Relaxed point defects in BaSrTiO4 (P4/nmm)

Each is one defect in a periodic cell, named by the atoms that it adds and removes. Nearby atoms may have rearranged, and its site needn't be the most stable one. Unless it was free, the lattice is the bulk crystal's, which may come from another functional.

Sr in place of one O atom (Ba16O63Sr17Ti16, charge +4), relaxed in r2SCAN:
112
Lattice="7.8994 7.8994 0 -7.8994 7.8994 0 0 0 12.9728" pbc="T T T"
Ba -1.027 3.029 1.344
Ba 2.966 3.066 1.295
O 0.951 4.98 1.343
O 4.974 4.984 1.343
Ba -4.94 6.853 1.32
Ba -1 6.884 1.342
Ba 2.96 6.896 1.309
Ba -0.954 10.929 1.345
Ba 2.966 10.875 1.348
Ba -0.967 14.783 1.342
O -3.035 4.961 1.441
O 0.944 8.925 1.356
O 4.982 8.921 1.356
O 1.061 12.856 1.441
O -6.728 8.918 1.453
O -3.146 8.915 1.453
Ti 0.785 1.032 3.325
O 1.038 2.994 3.303
Ti 0.987 4.934 3.322
O 2.962 4.998 3.323
O 0.949 6.936 3.307
O 4.976 6.936 3.306
Ti 1.017 8.825 3.297
O 2.962 8.819 3.255
Ti 4.908 8.825 3.297
Ti -2.76 8.932 3.325
O -3.013 10.893 3.304
Ti -2.961 12.832 3.322
O -1.004 1.032 3.379
Ti -2.986 4.917 3.42
O -1.007 4.958 3.353
O -6.819 7.016 3.394
O -3.055 7.016 3.393
O -0.97 8.931 3.379
O 1.028 10.889 3.391
O 4.897 10.888 3.393
Ti 1.012 12.818 3.419
O -0.968 12.858 3.353
O -4.937 4.963 3.674
Sr -4.938 7.36 5.031
Sr 2.962 10.422 5.032
Sr 2.962 6.86 5.148
Sr -0.995 3.038 5.166
Sr 2.963 3.139 5.198
Sr -0.896 6.853 5.167
Sr 6.822 6.853 5.167
O -6.649 9.067 5.189
O -3.225 9.066 5.189
Sr -0.98 10.937 5.166
O 0.992 4.992 5.295
O 4.933 4.993 5.295
O 1.011 8.847 5.271
O 4.913 8.847 5.271
O -2.788 4.975 5.416
O 0.812 12.873 5.416
Sr -4.938 4.941 6.495
O -4.936 7.124 7.464
O 2.963 10.689 7.481
O -0.903 3.006 7.623
O 2.962 3.034 7.633
O -0.921 6.932 7.625
O 2.963 6.904 7.613
O 6.845 6.932 7.625
O -1.071 10.906 7.623
Sr 1.006 1.043 7.772
Sr 1.054 4.973 7.817
Sr 4.87 4.972 7.817
Sr -2.981 8.944 7.772
Sr 0.976 8.903 7.78
Sr 4.948 8.904 7.78
Sr -2.481 4.975 7.913
Sr 0.507 12.875 7.911
O -4.936 4.965 9.174
O -2.942 3.023 9.522
Ti -4.938 6.926 9.49
O -2.948 6.914 9.524
O 0.967 10.922 9.523
Ti 2.962 10.904 9.485
O 0.974 14.813 9.523
O -0.98 1.018 9.582
O 1.004 2.946 9.604
Ti -0.932 2.956 9.631
Ti 2.962 2.985 9.586
O -0.882 4.967 9.649
O 2.962 4.964 9.597
Ti -0.938 6.984 9.628
O 0.998 6.983 9.592
Ti 2.962 6.968 9.569
O 4.927 6.983 9.593
Ti 6.862 6.984 9.628
O -4.937 8.888 9.554
O -0.994 8.917 9.582
O 2.963 8.939 9.55
O -2.978 10.845 9.603
Ti -1.044 10.855 9.631
O -1.092 12.866 9.649
Ba -2.949 4.955 11.504
O -4.935 6.831 11.466
Ba -6.875 8.881 11.547
Ba -3 8.888 11.547
Ba 1.016 8.938 11.538
Ba 4.909 8.943 11.538
O 2.961 10.988 11.464
Ba 0.975 12.86 11.505
O -0.98 2.96 11.596
O 2.96 2.966 11.586
Ba 1.017 4.977 11.552
Ba 4.907 4.971 11.552
O -0.997 6.967 11.593
O 2.964 6.966 11.569
O 6.918 6.967 11.594
O -0.991 10.86 11.596

Ti in place of one O atom (Ba16O63Sr16Ti17, charge +2), loosely relaxed in r2SCAN:
112
Lattice="7.8994 7.8994 0 -7.8994 7.8994 0 0 0 12.9728" pbc="T T T"
Ba -4.083 10.684 0.803
Ba -1.238 2.943 1.341
O 0.991 4.637 1.295
O 4.988 4.997 1.335
O -2.817 8.69 1.347
O -2.989 4.964 1.406
Ba 2.924 6.846 1.408
Ba -4.92 6.904 1.378
Ba -0.959 6.87 1.393
Ba 6.869 6.874 1.377
O 4.881 8.822 1.386
O 0.981 8.862 1.412
Ba -0.808 10.846 1.38
Ba 2.951 10.831 1.403
O 0.996 12.844 1.377
Ti 1.806 3.337 2.33
O -5.122 9.381 3.103
O 2.91 4.674 3.283
O -6.841 6.992 3.29
O -2.819 10.84 3.281
Ti -2.922 12.791 3.348
Ti -3.033 4.95 3.423
O 4.828 6.849 3.398
O 0.994 6.902 3.409
O -3.131 6.954 3.434
O 6.879 8.749 3.379
O -1.014 8.837 3.435
Ti 4.897 8.834 3.389
Ti -2.895 8.895 3.373
Ti 1.016 8.87 3.425
O 2.941 8.877 3.42
O 4.908 10.84 3.389
O 0.963 10.868 3.408
Ti 0.999 12.828 3.376
O 2.927 12.815 3.394
O -0.988 12.885 3.368
O -1.083 5.08 3.498
Ti 0.919 0.94 3.601
O 0.513 2.943 3.573
Ti 0.809 5.034 3.699
Sr -1.245 2.927 5.243
Sr -4.954 6.833 5.219
Sr 2.986 6.916 5.206
Sr -1.084 6.997 5.21
Sr 2.941 10.841 5.179
Sr -4.806 10.852 5.241
Sr -0.953 10.877 5.157
Sr -1.063 14.727 5.181
O -3.089 8.919 5.301
O -2.998 12.763 5.306
O 0.951 12.921 5.323
O -3.053 4.896 5.375
O -6.803 8.844 5.415
O 4.922 8.849 5.354
O 0.963 8.876 5.361
O 1.096 4.967 5.488
O -1.035 2.932 7.636
O -4.921 6.846 7.624
O -1.025 6.888 7.614
O 2.998 6.928 7.626
O 6.885 6.885 7.611
O -4.949 10.823 7.6
O -0.955 10.842 7.603
O 2.926 10.839 7.639
Sr -2.992 4.904 7.836
Sr -2.963 8.848 7.796
Sr -6.915 8.88 7.837
Sr 1.001 8.875 7.819
Sr 4.911 8.855 7.831
Sr -2.948 12.827 7.797
Sr 0.991 12.807 7.811
Sr 0.986 4.882 7.864
O 2.974 4.915 9.535
Ti -0.963 6.856 9.548
O 0.987 6.871 9.545
O -4.931 8.847 9.532
Ti -4.902 10.833 9.53
O -2.951 10.83 9.51
Ti -1.006 2.93 9.582
O 0.97 2.924 9.561
O -0.993 4.904 9.572
Ti -4.943 6.878 9.562
O -2.961 6.868 9.571
Ti 2.959 6.886 9.569
O 4.939 6.894 9.58
O -0.979 8.854 9.555
O 2.948 8.861 9.6
O 6.907 8.86 9.569
Ti -0.971 10.835 9.555
O 0.974 10.836 9.605
Ti 2.957 10.834 9.605
O 4.913 10.833 9.587
O -0.985 12.815 9.562
O 2.948 12.81 9.599
Ti -0.976 14.8 9.554
O 0.985 14.796 9.551
Ba -2.886 8.758 11.421
Ba 0.995 0.998 11.506
Ba -2.974 4.918 11.548
Ba 0.998 4.855 11.543
O -4.917 10.825 11.455
Ba -2.911 12.881 11.465
O -1.03 2.925 11.585
O -4.949 6.912 11.59
O -0.966 6.865 11.575
O 2.942 6.86 11.586
Ba 0.988 8.845 11.556
Ba 4.915 8.843 11.557
O -1.046 10.83 11.598
O 2.953 10.84 11.612
Ba 0.981 12.829 11.552
O -0.969 14.806 11.581

Ti in place of one O atom (Ba16O63Sr16Ti17, charge +4), loosely relaxed in r2SCAN:
112
Lattice="7.8994 7.8994 0 -7.8994 7.8994 0 0 0 12.9728" pbc="T T T"
Ba -0.994 2.979 1.315
Ba -4.941 6.817 1.327
Ba -0.961 6.844 1.314
Ba 2.962 6.94 1.34
Ba -0.976 10.88 1.313
Ba 2.96 10.851 1.312
Ba -1.01 14.744 1.316
Ba 2.961 3.019 1.368
O -2.96 4.912 1.352
O -6.852 8.907 1.433
O -3.024 8.906 1.434
O 0.905 8.861 1.386
O 5.019 8.863 1.387
O 0.983 12.812 1.352
O 1.038 4.873 1.465
O -3.014 12.773 1.466
O -0.965 4.842 3.312
Ti -2.947 4.89 3.328
O -2.951 6.89 3.333
Ti -7.018 8.778 3.268
Ti -2.857 8.779 3.269
Ti 0.991 8.944 3.338
O 2.963 8.9 3.285
Ti 4.936 8.946 3.34
O 0.986 10.845 3.33
O 4.937 10.845 3.329
O -1.013 12.742 3.312
Ti 0.976 12.788 3.326
O 2.96 12.791 3.343
O 0.973 14.79 3.333
Ti 1.006 5.058 3.398
Ti 4.922 5.063 3.4
O 0.908 6.927 3.359
O 5.019 6.929 3.36
O -0.932 1.089 3.498
O 2.962 5.169 3.544
O -1.044 8.989 3.499
O 1.489 2.781 3.664
O -3.469 10.676 3.663
Ti -4.941 9.728 4.689
Sr -1.004 3.054 5.189
Sr -4.938 6.607 5.236
Sr -1.007 6.854 5.187
Sr 2.963 7.272 5.159
Sr 2.963 10.875 5.159
Sr -0.966 10.957 5.19
Sr -0.966 14.751 5.191
O -2.927 4.894 5.294
O -6.425 8.705 5.298
O -3.457 8.706 5.297
O 1.044 8.906 5.294
O 4.882 8.906 5.295
O 0.949 12.797 5.293
O 0.76 5.015 5.352
O -2.734 12.914 5.354
Sr 2.962 4.339 5.888
O 2.961 6.611 7.509
O -0.97 2.92 7.614
O -1.029 6.898 7.619
O -4.938 10.702 7.626
O -1.005 10.82 7.614
O 2.964 10.883 7.589
O -0.944 14.798 7.62
O -4.937 6.79 7.661
Sr -2.979 4.913 7.825
Sr -6.847 8.877 7.809
Sr -3.029 8.877 7.809
Sr 0.91 8.894 7.795
Sr 5.014 8.893 7.796
Sr 1.005 12.812 7.824
Sr 0.771 4.99 7.909
Sr -2.747 12.891 7.91
O 2.963 8.806 9.425
O 0.979 6.888 9.541
Ti 2.962 6.888 9.514
O 4.946 6.889 9.542
Ti 2.962 10.84 9.535
Ti -0.988 2.936 9.6
O 0.983 2.952 9.576
Ti 2.962 2.974 9.582
O -1.021 4.912 9.594
O 2.962 4.877 9.557
Ti -4.937 6.898 9.597
O -2.967 6.89 9.599
Ti -1.031 6.921 9.609
O -4.937 8.829 9.595
O -1.009 8.862 9.588
O 6.934 8.862 9.588
Ti -0.987 10.835 9.6
O 0.984 10.806 9.553
O 4.94 10.806 9.553
O -2.957 10.851 9.576
O -0.952 12.811 9.594
O 2.963 12.775 9.604
Ti -0.944 14.821 9.611
O 0.993 14.789 9.599
Ba -2.981 4.889 11.529
Ba 0.999 4.924 11.53
O 2.963 6.874 11.53
Ba -6.884 8.879 11.543
Ba -2.99 8.877 11.541
Ba 1.004 8.856 11.509
Ba 4.922 8.856 11.508
Ba -2.973 12.824 11.529
Ba 1.007 12.786 11.53
O -0.985 2.934 11.592
O -4.937 6.863 11.62
O -0.986 6.886 11.592
O -4.936 10.831 11.584
O -0.99 10.832 11.592
O 2.963 10.763 11.552
O -0.988 14.786 11.593

Ti in place of one O atom (Ba16O63Sr16Ti17, charge +6), loosely relaxed in r2SCAN:
112
Lattice="7.8994 7.8994 0 -7.8994 7.8994 0 0 0 12.9728" pbc="T T T"
Ba -0.949 3.071 1.34
Ba -4.9 6.884 1.347
Ba -0.975 6.941 1.312
Ba 2.98 6.905 1.327
Ba -0.975 10.831 1.313
Ba -4.902 10.89 1.349
Ba 2.981 10.869 1.327
Ba -0.95 14.702 1.34
O -2.955 4.91 1.37
O 1.056 4.944 1.362
O 4.944 4.963 1.369
O -3.028 8.887 1.396
O 1.049 8.887 1.366
O 5.12 8.887 1.449
O 1.056 12.831 1.362
O 0.86 0.987 1.5
Ti -2.924 4.99 3.312
Ti 1.061 5.03 3.303
O -0.941 5.073 3.285
O -2.975 6.915 3.335
O 1.065 6.939 3.324
Ti -6.769 8.887 3.327
O -0.966 8.887 3.317
Ti 0.972 8.887 3.334
Ti 4.838 8.887 3.287
O 1.065 10.835 3.324
O -2.976 10.859 3.335
O -0.94 12.701 3.286
Ti 1.061 12.744 3.303
Ti -2.924 12.783 3.312
O -2.7 2.871 3.432
O 0.953 2.937 3.416
O -4.882 4.886 3.35
O 3.018 4.988 3.35
O 5.199 7.003 3.431
Ti -2.899 8.887 3.362
O 3.05 8.887 3.383
O 0.953 14.837 3.416
O -4.982 8.887 3.543
O 0.143 0.988 5.141
Sr -0.882 3.49 5.079
Sr -0.882 14.284 5.08
Sr 3.066 3.101 5.154
Sr -4.833 6.774 5.153
Sr 2.971 6.892 5.186
Sr -0.95 6.99 5.155
Sr -0.95 10.784 5.155
Sr 2.971 10.881 5.186
O -2.928 4.975 5.302
O 1.042 5.017 5.304
O -2.898 8.886 5.284
O 1.027 8.887 5.273
O -2.928 12.8 5.302
O 1.043 12.756 5.303
O 5.06 8.885 5.457
Ti 6.66 8.885 6.34
O -1.095 2.487 7.359
O 6.805 7.386 7.361
O 2.907 2.939 7.59
O -4.991 6.935 7.59
O -0.992 6.919 7.599
O 2.924 6.935 7.648
O 2.923 10.84 7.648
O -0.991 10.854 7.599
Sr -3.039 4.922 7.814
Sr 1.038 4.992 7.81
Sr 4.86 4.951 7.813
Sr -2.966 8.887 7.771
Sr 0.936 8.887 7.788
Sr 1.036 12.783 7.81
Sr -6.698 8.886 7.921
Sr 4.548 8.888 8.048
O -1.025 4.854 9.417
O -1.026 12.919 9.417
O 0.926 2.934 9.521
O -2.999 6.887 9.535
Ti -1.023 6.906 9.53
O -2.999 10.887 9.535
Ti -1.024 10.867 9.53
O 0.926 14.84 9.522
Ti 2.962 2.968 9.581
O 2.922 4.931 9.568
Ti -4.937 6.906 9.581
O 0.946 6.88 9.582
Ti 2.88 6.887 9.641
O 4.911 6.93 9.582
O -4.929 8.887 9.594
O -1.028 8.886 9.555
O 4.911 10.844 9.583
O 0.947 10.894 9.583
Ti 2.881 10.887 9.642
O 2.922 12.843 9.568
Ti -1.023 2.93 9.726
Ti 6.876 6.944 9.727
O 2.843 8.887 9.673
O 6.868 8.887 9.669
Ba -2.995 4.974 11.533
Ba 0.964 4.952 11.534
O -1.03 6.857 11.526
Ba -2.966 8.885 11.528
Ba 0.909 8.885 11.549
O -1.03 10.915 11.526
Ba -2.995 12.801 11.533
Ba 0.964 12.822 11.534
O -1.011 2.988 11.578
O 2.917 2.961 11.558
O -4.983 6.913 11.558
O 2.938 6.887 11.595
O 6.888 6.887 11.578
Ba -6.879 8.887 11.572
Ba 4.866 8.887 11.605
O 2.938 10.886 11.595

Ti in place of one O atom (Ba16O63Sr16Ti17, charge +3, atomic moments summing to 0.5 μB), loosely relaxed in r2SCAN:
112
Lattice="7.8994 7.8994 0 -7.8994 7.8994 0 0 0 12.9728" pbc="T T T"
Ba -4.052 10.716 0.788
Ba -1.241 2.958 1.339
O 1.005 4.604 1.251
O 4.995 5.001 1.342
O -2.992 4.961 1.411
Ba -4.911 6.895 1.371
Ba -0.959 6.871 1.372
Ba 2.937 6.855 1.392
O -2.824 8.696 1.359
O 4.892 8.823 1.399
O 0.982 8.858 1.425
Ba -0.784 10.849 1.372
Ba 2.949 10.832 1.388
O 0.996 12.853 1.389
Ba -1.032 14.765 1.372
Ti 1.821 3.378 2.35
O -5.208 9.404 3.037
O 2.904 4.695 3.286
O -6.833 6.999 3.289
O -2.842 10.838 3.278
Ti -3.029 4.955 3.42
O 4.83 6.846 3.403
O 0.999 6.903 3.399
O -3.135 6.955 3.429
O 6.887 8.748 3.371
O -1.013 8.834 3.438
Ti 4.905 8.838 3.388
Ti -2.862 8.892 3.363
Ti 1.035 8.865 3.424
O 2.946 8.873 3.42
O 4.905 10.84 3.386
O 0.97 10.869 3.41
Ti -2.903 12.801 3.356
Ti 1.011 12.822 3.378
O 2.925 12.815 3.394
O -0.988 12.878 3.373
O -1.087 5.087 3.48
Ti 0.91 0.936 3.633
O 0.502 2.936 3.569
Ti 0.805 5.036 3.712
Sr -4.942 6.825 5.229
Sr 2.99 6.91 5.213
Sr -1.08 6.989 5.222
Sr -4.796 10.85 5.245
Sr 2.944 10.841 5.191
Sr -0.944 10.875 5.166
Sr -1.062 14.725 5.193
Sr -1.254 2.943 5.255
O -3.117 8.915 5.283
O 4.934 8.852 5.344
O -2.998 12.761 5.301
O 0.948 12.923 5.315
O -3.047 4.898 5.368
O -6.806 8.809 5.418
O 0.96 8.875 5.351
O 1.079 4.962 5.495
O -1.035 2.925 7.64
O -4.922 6.843 7.628
O -1.033 6.889 7.615
O 3 6.924 7.625
O 6.885 6.885 7.613
O -4.955 10.819 7.601
O -0.965 10.839 7.603
O 2.928 10.84 7.641
Sr -2.993 4.904 7.843
Sr -2.966 8.845 7.799
Sr 1.001 8.875 7.818
Sr 4.913 8.857 7.833
Sr -2.95 12.826 7.804
Sr 0.992 12.805 7.814
Sr 0.98 0.98 7.851
Sr 0.984 4.878 7.874
O 2.975 4.912 9.537
Ti -0.965 6.857 9.548
O 0.984 6.874 9.541
O -4.933 8.846 9.534
Ti -4.903 10.832 9.532
O -2.957 10.828 9.517
Ti -1.006 2.93 9.588
O 0.969 2.922 9.565
O -0.997 4.903 9.573
Ti -4.943 6.877 9.565
O -2.965 6.867 9.575
Ti 2.959 6.888 9.568
O 4.939 6.896 9.579
O -0.981 8.854 9.555
O 2.946 8.86 9.598
O 6.906 8.859 9.575
Ti -0.972 10.832 9.556
O 0.971 10.834 9.603
Ti 2.957 10.833 9.608
O 4.914 10.832 9.592
O -0.986 12.814 9.562
O 2.945 12.809 9.602
Ti -0.976 14.8 9.554
O 0.983 14.795 9.554
Ba -2.885 8.747 11.419
Ba 0.991 0.992 11.493
Ba -2.975 4.921 11.548
Ba 0.998 4.865 11.523
Ba 4.989 4.995 11.452
O -4.928 10.814 11.467
O -1.026 2.922 11.594
O -4.957 6.914 11.597
O -0.966 6.865 11.576
O 2.942 6.862 11.585
Ba 0.987 8.845 11.553
Ba 4.915 8.842 11.555
O -1.054 10.83 11.601
O 2.952 10.837 11.613
Ba 0.983 12.823 11.552
O -0.967 14.805 11.588

Ti in place of one Ba atom (Ba15O64Sr16Ti17, charge +2), loosely relaxed in r2SCAN:
112
Lattice="7.8994 7.8994 0 -7.8994 7.8994 0 0 0 12.9728" pbc="T T T"
O -2.961 4.938 1.332
O 4.933 4.932 1.344
Ba -0.926 14.869 1.345
Ba -0.9 2.902 1.392
O 0.994 4.947 1.371
Ba -0.98 6.917 1.423
Ba 2.971 6.924 1.414
Ba -5.001 7.002 1.398
O -2.952 8.89 1.369
O 0.992 8.888 1.377
O 4.954 8.903 1.357
Ba -4.972 10.824 1.437
Ba -0.977 10.869 1.414
Ba 2.963 10.858 1.418
O 1.006 12.851 1.357
O 0.998 1.01 1.53
Ti -2.96 4.937 3.341
Ti 4.952 4.951 3.349
O -0.995 0.997 3.422
Ti 0.98 0.982 3.413
O -2.955 2.968 3.374
O 0.989 2.989 3.431
O -4.928 4.941 3.374
O -0.987 4.943 3.372
Ti 0.987 4.947 3.385
O 2.966 4.946 3.384
O -6.9 6.905 3.421
O -2.953 6.909 3.372
O 0.993 6.922 3.395
O 4.949 6.92 3.356
O -4.911 8.886 3.43
Ti -2.949 8.887 3.383
O -0.975 8.89 3.392
Ti 0.993 8.889 3.394
O 2.967 8.89 3.386
Ti 4.937 8.892 3.379
O -2.953 10.863 3.384
O 0.993 10.865 3.383
O -0.977 12.846 3.357
Ti 0.992 12.833 3.377
Sr -0.999 2.989 5.115
Sr 2.977 2.976 5.094
Sr -4.907 6.896 5.107
Sr 2.958 6.916 5.145
Sr -0.98 10.855 5.141
Sr -1.005 14.791 5.123
Sr -1.006 6.891 5.155
Sr 2.983 10.881 5.157
O -2.956 4.936 5.346
O 4.958 4.957 5.315
O 4.905 8.895 5.348
O 0.999 12.801 5.345
O 0.994 1.004 5.379
O 0.966 4.984 5.357
O -2.908 8.861 5.352
O 1 8.902 5.369
O -4.857 10.904 7.521
O -1.005 2.999 7.627
O -4.892 6.895 7.603
O 2.867 6.903 7.649
O -1 10.771 7.65
O -1.055 14.727 7.584
Sr 0.901 0.908 7.721
O -1.107 6.784 7.715
O 3.059 10.955 7.714
Sr -2.893 12.891 7.74
Sr -2.955 4.922 7.81
Sr 0.952 5.042 7.779
Sr 4.881 8.85 7.781
Sr -2.847 8.863 7.772
Sr 0.993 8.888 7.817
Sr 0.943 12.768 7.778
Ti -4.885 10.909 9.315
Ti -4.989 6.935 9.412
O 1.027 2.817 9.499
Ti -0.951 2.902 9.452
O 4.875 6.879 9.535
O 6.862 8.833 9.46
O -5.105 8.917 9.537
O -1.021 12.77 9.544
O 0.945 14.761 9.462
O 2.91 4.879 9.597
O 0.938 6.9 9.614
Ti 2.992 6.928 9.601
O -0.999 8.838 9.613
O 2.956 8.898 9.597
O -3.021 10.802 9.611
Ti -0.962 10.885 9.613
O 0.998 10.855 9.597
Ti -0.968 14.823 9.576
O -2.88 2.939 9.743
O -4.958 5.025 9.737
Ti -0.954 6.944 9.667
O -3.097 6.953 9.746
Ti 2.958 10.845 9.66
O -0.956 4.805 9.76
Ti 1.433 1.439 11.167
O 6.791 6.79 11.486
Ba -2.961 4.937 11.572
Ba 1.007 4.91 11.611
O -1.026 6.88 11.62
O 2.956 6.887 11.573
Ba 5.048 8.833 11.599
Ba -2.999 8.904 11.611
Ba 1.002 8.893 11.63
O -1.006 10.848 11.58
O 2.974 10.878 11.604
Ba -2.985 12.812 11.574
Ba 0.941 12.953 11.6
O -0.19 2.246 11.728
O 2.677 2.694 11.664
O -5.714 7.754 11.8

Ti in place of one Sr atom (Ba16O64Sr15Ti17, charge +2), relaxed in r2SCAN:
112
Lattice="7.8994 7.8994 0 -7.8994 7.8994 0 0 0 12.9728" pbc="T T T"
O 0.986 1.01 1.302
Ba -1.05 3.02 1.392
O 0.989 4.895 1.372
O -2.975 4.956 1.37
O 4.95 4.955 1.374
Ba -4.892 6.868 1.395
Ba -0.995 6.918 1.411
Ba 2.976 6.916 1.41
Ba 6.868 6.871 1.398
O -2.993 8.875 1.399
O 0.99 8.908 1.388
O 4.973 8.876 1.405
Ba -4.875 10.922 1.391
Ba -0.984 10.87 1.408
Ba 2.965 10.872 1.406
O 0.989 12.876 1.412
Ti 0.988 0.999 3.116
O 0.989 6.915 3.35
O -0.923 1.003 3.441
O -2.961 2.963 3.371
O -0.985 4.939 3.371
O 2.96 4.939 3.377
O -4.935 4.954 3.425
Ti -2.968 4.951 3.428
Ti 0.989 4.958 3.378
Ti 4.949 4.952 3.428
O -2.974 6.916 3.435
O 4.952 6.917 3.439
O -6.91 6.991 3.445
O -4.996 8.903 3.427
Ti -2.953 8.896 3.401
O -0.998 8.892 3.4
Ti 0.989 8.891 3.387
O 2.976 8.892 3.401
Ti 4.932 8.897 3.408
O -2.961 10.862 3.369
O 0.989 10.877 3.408
Ti 0.991 12.831 3.412
O -0.988 12.853 3.42
O 0.989 2.915 3.454
Sr -0.968 2.971 5.139
Sr 2.952 2.969 5.128
Sr -0.974 6.909 5.159
Sr 2.951 6.908 5.162
Sr -4.988 6.967 5.209
Sr -0.997 10.862 5.166
Sr 2.974 10.861 5.167
Sr -0.936 14.857 5.212
O 0.981 5.002 5.313
O -3.002 8.934 5.347
O 0.989 8.858 5.33
O 0.982 12.878 5.344
O -2.904 4.871 5.355
O 4.975 8.933 5.355
O -3.011 12.773 5.355
O -6.862 8.878 6.191
O 2.474 2.927 7.547
O -0.475 2.871 7.562
O -4.772 6.695 7.608
O -1.007 6.901 7.625
O 2.974 6.893 7.631
O -0.966 10.808 7.618
O 2.93 10.816 7.619
O -1.164 14.614 7.619
Ti 1.034 1.75 7.81
Sr -2.972 4.971 7.807
Sr 4.939 4.967 7.81
Sr 0.982 5.061 7.795
Sr -2.947 8.82 7.787
Sr 4.932 8.818 7.795
Sr 0.989 8.889 7.798
Sr 0.985 12.796 7.771
O -5.237 8.888 9.282
O -0.78 0.976 9.376
O -3.052 10.761 9.449
O 5.013 10.781 9.443
O -1.02 4.895 9.54
Ti -4.996 6.923 9.462
O 0.978 14.64 9.51
Ti -0.936 14.829 9.477
O 2.984 4.891 9.559
Ti -0.999 6.945 9.587
O 0.982 6.901 9.587
Ti 2.977 6.945 9.594
O -2.978 6.971 9.597
O 4.934 6.952 9.608
O -0.98 8.859 9.585
O 2.953 8.862 9.584
Ti -0.974 10.869 9.557
O 0.984 10.851 9.589
Ti 2.956 10.869 9.556
O -1.04 12.773 9.589
O 2.999 12.781 9.59
Ti -0.984 2.99 9.686
O 0.985 3.001 9.706
Ti 2.961 2.995 9.7
Ba -3.02 4.983 11.548
O 6.933 6.933 11.544
O -4.964 6.963 11.516
Ba -6.92 8.818 11.503
Ba 0.988 12.829 11.549
O -1.034 2.921 11.557
Ba 0.984 4.986 11.588
O -0.981 6.869 11.591
O 2.947 6.877 11.596
Ba -2.935 8.848 11.577
Ba 0.988 8.901 11.571
Ba 4.925 8.853 11.571
O -4.894 10.792 11.561
O -1.043 10.833 11.564
O 3.017 10.832 11.562
Ba -2.91 12.88 11.559
